Relaxed structures from a DFT study of SiClN(C(CH3)(NCH3))(CH3) adsorbed on Si-terminated NiSi2(111)

They can include metastable forms and reference structures, such as a clean host or a free molecule. Learned potentials proposed many of the starting structures, and made any amorphous part.

A slab (C4ClH9N2Ni36Si73), relaxed in rev-vdW-DF2 with the first 54 atoms held:
125
Lattice="11.5344 0 0 -5.7672 9.9891 0 0 0 30" pbc="T T F"
Si 0 2.22 6
Si 3.845 2.22 6
Si 7.69 2.22 6
Si -1.922 5.55 6
Si 1.922 5.55 6
Si 5.767 5.55 6
Si -3.845 8.879 6
Si 0 8.879 6
Si 3.845 8.879 6
Ni 1.922 1.11 6.785
Ni 5.767 1.11 6.785
Ni 9.612 1.11 6.785
Ni 0 4.44 6.785
Ni 3.845 4.44 6.785
Ni 7.69 4.44 6.785
Ni -1.922 7.769 6.785
Ni 1.922 7.769 6.785
Ni 5.767 7.769 6.785
Si 0 0 7.57
Si 3.845 0 7.57
Si 7.69 0 7.57
Si -1.922 3.33 7.57
Si 1.922 3.33 7.57
Si 5.767 3.33 7.57
Si -3.845 6.659 7.57
Si 0 6.659 7.57
Si 3.845 6.659 7.57
Si 1.922 1.11 9.139
Si 5.767 1.11 9.139
Si 9.612 1.11 9.139
Si 0 4.44 9.139
Si 3.845 4.44 9.139
Si 7.69 4.44 9.139
Si -1.922 7.769 9.139
Si 1.922 7.769 9.139
Si 5.767 7.769 9.139
Ni 0 0 9.924
Ni 3.845 0 9.924
Ni 7.69 0 9.924
Ni -1.922 3.33 9.924
Ni 1.922 3.33 9.924
Ni 5.767 3.33 9.924
Ni -3.845 6.659 9.924
Ni 0 6.659 9.924
Ni 3.845 6.659 9.924
Si 0 2.22 10.709
Si 3.845 2.22 10.709
Si 7.69 2.22 10.709
Si -1.922 5.55 10.709
Si 1.922 5.55 10.709
Si 5.767 5.55 10.709
Si -3.845 8.879 10.709
Si 0 8.879 10.709
Si 3.845 8.879 10.709
Si -1.889 3.304 12.278
Si 1.952 3.308 12.269
Si 5.807 3.311 12.279
Si -3.816 6.638 12.271
Si 0.032 6.635 12.269
Si 3.874 6.658 12.283
Si -5.734 9.974 12.272
Si -1.893 9.971 12.267
Si 1.958 9.977 12.273
Ni 0.031 8.857 13.039
Ni 0.036 2.195 13.073
Ni 3.878 2.201 13.054
Ni 7.734 2.193 13.09
Ni -1.888 5.528 13.051
Ni 1.955 5.521 13.054
Ni 5.794 5.534 13.06
Ni -3.809 8.86 13.054
Ni 3.881 8.894 13.104
Si 1.965 1.087 13.845
Si 5.797 1.087 13.825
Si 3.881 4.416 13.849
Si 7.727 4.423 13.846
Si -1.895 7.74 13.833
Si 1.958 7.742 13.813
Si 5.805 7.755 13.848
Si 9.664 1.117 13.943
Si 0.031 4.417 13.854
Si 3.907 2.193 15.435
Si -1.879 5.525 15.441
Si 1.98 5.508 15.428
Si 5.814 5.521 15.443
Si -3.795 8.846 15.423
Si -0.012 8.812 15.386
Si 0.091 2.198 15.456
Si 7.741 2.176 15.482
Si 3.89 8.9 15.486
Ni 5.81 1.052 16.118
Ni 7.744 4.4 16.14
Ni 1.968 7.725 16.101
Ni 5.804 7.753 16.149
Ni 1.999 1.081 16.15
Ni 0.05 4.415 16.159
Ni 3.899 4.403 16.16
Ni -1.902 7.728 16.153
Ni 9.723 1.179 16.329
Si 0.056 6.654 16.848
Si 1.972 3.307 16.908
Si 5.817 3.286 16.897
Si -3.815 6.619 16.886
Si 3.882 6.627 16.897
Si -5.633 9.942 16.937
Si 1.851 9.853 16.885
Si -1.862 9.953 16.888
Si -1.842 3.389 17.039
Si 9.004 0.833 18.411
N -2.047 3.754 18.887
H -0.302 4.879 19.072
H -1.783 5.868 19.121
N 8.025 2.025 19.366
C -1.335 4.911 19.441
C 8.446 3.279 19.581
H 5.93 1.998 19.738
H 6.76 0.435 19.866
Cl 4.103 9.711 19.963
C 6.852 1.505 20.086
H 6.627 4.022 20.394
H 7.959 5.196 20.431
H -1.313 4.861 20.537
C 7.708 4.139 20.561
H 6.963 1.634 21.172
H 7.915 3.844 21.602

A slab (C4ClH9N2Ni36Si73), relaxed in rev-vdW-DF2 with the first 54 atoms held:
125
Lattice="11.5344 0 0 -5.7672 9.9891 0 0 0 30" pbc="T T F"
Si 0 2.22 6
Si 3.845 2.22 6
Si 7.69 2.22 6
Si -1.922 5.55 6
Si 1.922 5.55 6
Si 5.767 5.55 6
Si -3.845 8.879 6
Si 0 8.879 6
Si 3.845 8.879 6
Ni 1.922 1.11 6.785
Ni 5.767 1.11 6.785
Ni 9.612 1.11 6.785
Ni 0 4.44 6.785
Ni 3.845 4.44 6.785
Ni 7.69 4.44 6.785
Ni -1.922 7.769 6.785
Ni 1.922 7.769 6.785
Ni 5.767 7.769 6.785
Si 0 0 7.57
Si 3.845 0 7.57
Si 7.69 0 7.57
Si -1.922 3.33 7.57
Si 1.922 3.33 7.57
Si 5.767 3.33 7.57
Si -3.845 6.659 7.57
Si 0 6.659 7.57
Si 3.845 6.659 7.57
Si 1.922 1.11 9.139
Si 5.767 1.11 9.139
Si 9.612 1.11 9.139
Si 0 4.44 9.139
Si 3.845 4.44 9.139
Si 7.69 4.44 9.139
Si -1.922 7.769 9.139
Si 1.922 7.769 9.139
Si 5.767 7.769 9.139
Ni 0 0 9.924
Ni 3.845 0 9.924
Ni 7.69 0 9.924
Ni -1.922 3.33 9.924
Ni 1.922 3.33 9.924
Ni 5.767 3.33 9.924
Ni -3.845 6.659 9.924
Ni 0 6.659 9.924
Ni 3.845 6.659 9.924
Si 0 2.22 10.709
Si 3.845 2.22 10.709
Si 7.69 2.22 10.709
Si -1.922 5.55 10.709
Si 1.922 5.55 10.709
Si 5.767 5.55 10.709
Si -3.845 8.879 10.709
Si 0 8.879 10.709
Si 3.845 8.879 10.709
Si -1.894 3.337 12.276
Si 1.949 3.317 12.276
Si 5.798 3.313 12.277
Si -3.809 6.634 12.267
Si 0.042 6.648 12.275
Si 3.882 6.644 12.28
Si -5.742 9.968 12.278
Si -1.891 9.955 12.274
Si 1.963 9.975 12.279
Ni 0.018 2.216 13.04
Ni -3.813 8.835 13.041
Ni 3.873 2.192 13.052
Ni 7.727 2.219 13.051
Ni 1.965 5.528 13.066
Ni 5.809 5.526 13.058
Ni -1.878 5.561 13.097
Ni 0.039 8.86 13.053
Ni 3.881 8.857 13.069
Si 1.939 1.072 13.761
Si 5.814 1.092 13.823
Si 9.64 1.093 13.845
Si 3.895 4.416 13.841
Si 0.041 4.428 13.868
Si 7.732 4.43 13.87
Si 1.956 7.749 13.865
Si 5.808 7.739 13.867
Si -1.882 7.784 13.92
Si 0.021 2.207 15.42
Si 3.872 2.16 15.421
Si 7.751 2.209 15.449
Si -3.804 8.826 15.445
Si 2.001 5.537 15.456
Si 5.823 5.517 15.462
Si -1.867 5.575 15.483
Si 0.07 8.858 15.45
Si 3.906 8.85 15.459
Ni 1.903 1.042 16.004
Ni 5.846 1.093 16.1
Ni 3.92 4.375 16.131
Ni 9.655 1.092 16.151
Ni 0.059 4.446 16.175
Ni 7.753 4.427 16.167
Ni 1.993 7.741 16.173
Ni 5.81 7.716 16.173
Ni -1.862 7.814 16.255
Si -1.85 3.314 16.869
Si 1.962 3.258 16.853
Si -3.79 6.645 16.923
Si 3.901 6.585 16.93
Si 0.06 6.659 16.913
Si -5.724 9.952 16.887
Si 1.968 9.967 16.887
Si 5.8 3.268 16.972
Si 3.886 0.2 17.057
Si 3.053 2.073 18.57
H 7.658 2.02 18.806
N 5.927 3.194 18.82
H 7.968 3.704 19.299
C 7.252 2.871 19.374
N 3.759 3.501 19.59
C 5.047 3.799 19.659
H 1.77 4.048 19.976
H 2.915 5.411 19.957
Cl 1.842 1.238 20.102
C 2.779 4.363 20.265
H 5.103 5.815 20.311
H 7.154 2.552 20.422
C 5.519 4.843 20.628
H 6.609 4.933 20.622
H 2.865 4.282 21.36
H 5.168 4.653 21.652
